Relaxed structures: AgZn2AlTe4

In AgZn2AlTe4, one Al atom in 4 was replaced by Ga or In. All runs used one cell of 32 atoms, in which the atoms and the lattice relaxed.

AgZn2AlTe4 (I-42m), relaxed in N12 (VASP):
{"group": "I-42m", "cell": {"a": 6.198, "c": 12.123}, "sites": [["Ag", "2a", 0, 0, 0], ["Al", "2b", 0, 0, 0.5], ["Te", "8i", 0.24, 0.24, 0.3727], ["Zn", "4d", 0, 0.5, 0.25]]}

Ga substituting for Al in AgZn2AlTe4 (I-42m), 1 in 4, relaxed in r2SCAN (VASP):
{"group": "I-4m2", "cell": {"a": 8.813, "c": 24.383}, "sites": [["Ag", "4e", 0, 0, 0.2498], ["Ag", "4f", 0, 0.5, 0.0002], ["Al", "2a", 0, 0, 0], ["Al", "2c", 0, 0.5, 0.25], ["Al", "2d", 0, 0.5, 0.75], ["Ga", "2b", 0, 0, 0.5], ["Te", "8i", 0, 0.2404, 0.9361], ["Te", "8i", 0, 0.241, 0.436], ["Te", "8i", 0, 0.2596, 0.6862], ["Te", "8i", 0, 0.26, 0.186], ["Zn", "16j", 0.2496, 0.2499, 0.625]]}

Ga substituting for Al in AgZn2AlTe4 (I-42m), 1 in 4, relaxed in PBEsol (Quantum ESPRESSO):
{"group": "I-4m2", "cell": {"a": 8.74, "c": 24.264}, "sites": [["Ag", "4e", 0, 0, 0.2498], ["Ag", "4f", 0, 0.5, 0.0001], ["Al", "2a", 0, 0, 0], ["Al", "2c", 0, 0.5, 0.25], ["Al", "2d", 0, 0.5, 0.75], ["Ga", "2b", 0, 0, 0.5], ["Te", "8i", 0, 0.2425, 0.936], ["Te", "8i", 0, 0.2429, 0.436], ["Te", "8i", 0, 0.2575, 0.6861], ["Te", "8i", 0, 0.2578, 0.1859], ["Zn", "16j", 0.2496, 0.2498, 0.6249]]}

Ga substituting for Al in AgZn2AlTe4 (I-42m), 1 in 4, relaxed in N12 (VASP):
{"group": "I-4m2", "cell": {"a": 8.767, "c": 24.255}, "sites": [["Ag", "4e", 0, 0, 0.2501], ["Ag", "4f", 0, 0.5, 0.0001], ["Al", "2a", 0, 0, 0], ["Al", "2c", 0, 0.5, 0.25], ["Al", "2d", 0, 0.5, 0.75], ["Ga", "2b", 0, 0, 0.5], ["Te", "8i", 0, 0.24, 0.9363], ["Te", "8i", 0, 0.2416, 0.436], ["Te", "8i", 0, 0.2599, 0.1864], ["Te", "8i", 0, 0.2601, 0.6863], ["Zn", "16j", 0.25, 0.25, 0.8749]]}

In substituting for Al in AgZn2AlTe4 (I-42m), 1 in 4, relaxed in r2SCAN (VASP):
{"group": "I-4m2", "cell": {"a": 8.832, "c": 24.61}, "sites": [["Ag", "4e", 0, 0, 0.2531], ["Ag", "4f", 0, 0.5, 0.5013], ["Al", "2a", 0, 0, 0], ["Al", "2c", 0, 0.5, 0.25], ["Al", "2d", 0, 0.5, 0.75], ["In", "2b", 0, 0, 0.5], ["Te", "8i", 0, 0.2394, 0.9359], ["Te", "8i", 0, 0.2527, 0.432], ["Te", "8i", 0, 0.2566, 0.1882], ["Te", "8i", 0, 0.2622, 0.6854], ["Zn", "16j", 0.247, 0.2475, 0.1263]]}

In substituting for Al in AgZn2AlTe4 (I-42m), 1 in 4, relaxed in PBEsol (Quantum ESPRESSO):
{"group": "I-4m2", "cell": {"a": 8.761, "c": 24.455}, "sites": [["Ag", "4e", 0, 0, 0.253], ["Ag", "4f", 0, 0.5, 0.5012], ["Al", "2a", 0, 0, 0], ["Al", "2c", 0, 0.5, 0.25], ["Al", "2d", 0, 0.5, 0.75], ["In", "2b", 0, 0, 0.5], ["Te", "8i", 0, 0.2417, 0.9359], ["Te", "8i", 0, 0.2544, 0.4321], ["Te", "8i", 0, 0.2545, 0.1881], ["Te", "8i", 0, 0.26, 0.6854], ["Zn", "16j", 0.2472, 0.2474, 0.1263]]}

In substituting for Al in AgZn2AlTe4 (I-42m), 1 in 4, relaxed in N12 (VASP):
{"group": "I-4m2", "cell": {"a": 8.79, "c": 24.449}, "sites": [["Ag", "4e", 0, 0, 0.2531], ["Ag", "4f", 0, 0.5, 0.5017], ["Al", "2a", 0, 0, 0], ["Al", "2c", 0, 0.5, 0.25], ["Al", "2d", 0, 0.5, 0.75], ["In", "2b", 0, 0, 0.5], ["Te", "8i", 0, 0.2389, 0.936], ["Te", "8i", 0, 0.2533, 0.4323], ["Te", "8i", 0, 0.2568, 0.1886], ["Te", "8i", 0, 0.2623, 0.6857], ["Zn", "16j", 0.2469, 0.2478, 0.1264]]}
